Relaxed structures: R-3m PdCoO2(01-12) on C2/m Ga2O3(100)

2 cells of PdCoO2(01-12) on 2 of Ga2O3(100), with [2-1-10] along [001]; the film is strained by +3.1% and −0.9% in the plane and −0.7% along its normal. The learned potential PET-MAD placed the film on the substrate, for up to three pairs of terminations. DFT then relaxed up to 6 Å on each side of the interface, with the rest of the substrate held and the rest of the film rigid, and the same atoms of each slab alone.

The strained slab of R-3m PdCoO2(01-12) alone (10 Co, 20 O and 10 Pd atoms), relaxed in r2SCAN+rVV10:
40
Lattice="0 5.807 0 -6.0793 0 0 0 0 24" pbc="T T F"
O -4.657 1.46 6.844
O -4.657 4.364 6.844
Co -5.689 0.009 7.367
Pd -2.779 1.46 7.408
Co -5.689 2.912 7.367
Pd -2.779 4.364 7.408
O -0.804 1.46 7.823
O -0.804 4.364 7.823
O -5.306 0.008 9.166
O -5.306 2.912 9.166
Pd -3.386 0.008 9.684
Co -0.346 1.46 9.657
Pd -3.386 2.911 9.684
Co -0.346 4.363 9.657
O -1.464 0.008 10.181
O -1.464 2.912 10.181
O -5.938 1.459 11.486
O -5.938 4.363 11.486
Co -0.975 0.008 12.002
Pd -4.015 1.457 12.001
Co -0.975 2.912 12.002
Pd -4.015 4.36 12.001
O -2.09 1.459 12.516
O -2.09 4.362 12.516
O -0.485 0.007 13.819
O -0.485 2.911 13.819
Pd -4.64 0.008 14.312
Co -1.598 1.458 14.345
Pd -4.64 2.911 14.312
Co -1.598 4.362 14.345
O -2.713 0.007 14.837
O -2.713 2.91 14.837
O -1.141 1.457 16.198
O -1.141 4.361 16.198
Co -2.339 0.005 16.635
Pd -5.237 1.459 16.593
Co -2.339 2.908 16.635
Pd -5.237 4.362 16.593
O -3.363 1.456 17.16
O -3.363 4.359 17.16
